Relaxed structures: SrSn0.5Ti0.5O3/SrTiO3 on SrTiO3(001)

Each layer is strained to the substrate's lattice, and an alloy is one ordered cell. In a superlattice, the layers' middles were held while the interfaces relaxed.

Bulk SrSn0.5Ti0.5O3, strained in its (001) plane, started from a⁻a⁻c⁺ tilts (SrSn0.5Ti0.5O3), relaxed in r2SCAN:
{"group": "P2_1/c", "cell": {"a": 5.524, "b": 5.524, "c": 9.781, "beta": 124.31}, "sites": [["O", "4e", 0.2184, 0.0042, 0.2553], ["O", "4e", 0.2408, 0.71, 0.0189], ["O", "4e", 0.3093, 0.2215, 0.019], ["Sn", "2a", 0, 0, 0], ["Sr", "4e", 0.2522, 0.0144, 0.7501], ["Ti", "2d", 0.5, 0, 0.5]]}

A superlattice of the two layers (72 O, 6 Sn, 24 Sr and 18 Ti atoms), relaxed in r2SCAN:
120
Lattice="5.524 0 0 0 5.524 0 -0.0003 0.0001 47.6612" pbc="T T T"
O 1.177 1.652 0.005
Ti 2.766 2.759 0.032
O 1.653 4.347 0.002
Sn 5.523 5.522 0.047
O 3.866 1.171 0.061
O 4.353 3.865 0.058
O 2.735 2.766 2.012
O 0.025 0.001 2.099
Sr 0.002 2.752 2.052
Sr 2.761 5.514 2.052
O 1.586 1.106 4.081
O 4.41 1.58 4.063
Sn 2.761 2.758 4.07
O 1.108 3.933 4.082
O 3.939 4.408 4.064
Ti 0.004 5.519 4.075
O 5.517 0 6.047
O 2.765 2.762 6.132
Sr 5.522 2.756 6.088
Sr 2.766 5.519 6.089
Sn 0 0 8.105
O 3.87 1.174 8.105
O 1.174 1.654 8.105
Ti 2.762 2.762 8.105
O 4.35 3.87 8.106
O 1.654 4.35 8.105
Sr 2.762 0 10.132
Sr 0 2.762 10.132
O 2.761 2.762 10.09
O 0 0 10.174
Ti 0 0 12.158
O 1.588 1.108 12.158
O 4.416 1.588 12.158
Sn 2.762 2.762 12.158
O 1.108 3.936 12.158
O 3.936 4.416 12.158
O -0.001 0 14.143
Sr 2.762 0 14.184
Sr 0 2.762 14.184
O 2.762 2.762 14.226
Sn 0 0.002 16.211
O 3.871 1.176 16.215
O 1.173 1.656 16.204
Ti 2.759 2.764 16.206
O 4.349 3.872 16.215
O 1.655 4.352 16.204
Sr 2.759 0.006 18.237
Sr 0.002 2.767 18.237
O 2.745 2.763 18.192
O 0.02 0 18.278
O 4.422 1.594 20.246
O 3.933 4.424 20.245
Ti 5.52 0.002 20.264
O 1.589 1.107 20.288
Sn 2.764 2.764 20.251
O 1.106 3.938 20.288
O 5.481 0.002 22.265
Sr -0.001 2.76 22.315
O 2.809 2.763 22.303
Sr 2.766 5.523 22.315
O 1.299 1.461 24.204
Ti 2.761 2.76 24.249
O 1.459 4.224 24.203
Ti 0.006 5.522 24.222
O 4.064 1.302 24.285
O 4.222 4.066 24.285
Sr 0.002 2.761 26.198
O 2.686 2.761 26.193
O 0.076 5.523 26.192
Sr 2.762 5.523 26.198
O 4.192 1.43 28.079
Ti 2.767 2.761 28.15
O 4.093 4.19 28.079
Ti 5.521 5.523 28.139
O 1.431 1.332 28.212
O 1.333 4.093 28.212
O 5.414 0.001 30.096
Sr 0.003 2.756 30.097
O 2.872 2.763 30.098
Sr 2.76 5.518 30.097
Ti 0 0 32.048
O 1.38 1.382 31.96
Ti 2.762 2.762 32.048
O 1.382 4.144 31.96
O 4.142 1.38 32.136
O 4.144 4.142 32.136
O 0.124 0 34
Sr 2.764 0 34
O 2.638 2.762 34
Sr 5.521 2.762 34
O 4.142 1.38 35.863
O 4.144 4.142 35.863
Ti 0 0 35.951
O 1.38 1.382 36.04
Ti 2.762 2.762 35.951
O 1.382 4.144 36.04
Sr 2.759 0 37.903
O 5.4 0 37.903
Sr 0.002 2.762 37.903
O 2.886 2.762 37.903
Ti 5.519 0 39.841
O 1.344 1.416 39.772
O 1.416 4.18 39.771
O 4.107 1.344 39.923
Ti 2.766 2.762 39.852
O 4.18 4.107 39.922
Sr 2.76 0.001 41.786
Sr 0.001 2.763 41.786
O 2.671 2.762 41.792
O 0.09 5.521 41.791
Ti 0.002 0.001 43.726
O 4.21 1.45 43.68
O 4.074 4.21 43.683
O 1.45 1.313 43.78
Ti 2.757 2.762 43.752
O 1.314 4.074 43.783
Sr 2.764 0 45.653
O 5.464 0.004 45.665
O 2.817 2.758 45.704
Sr 5.52 2.763 45.653
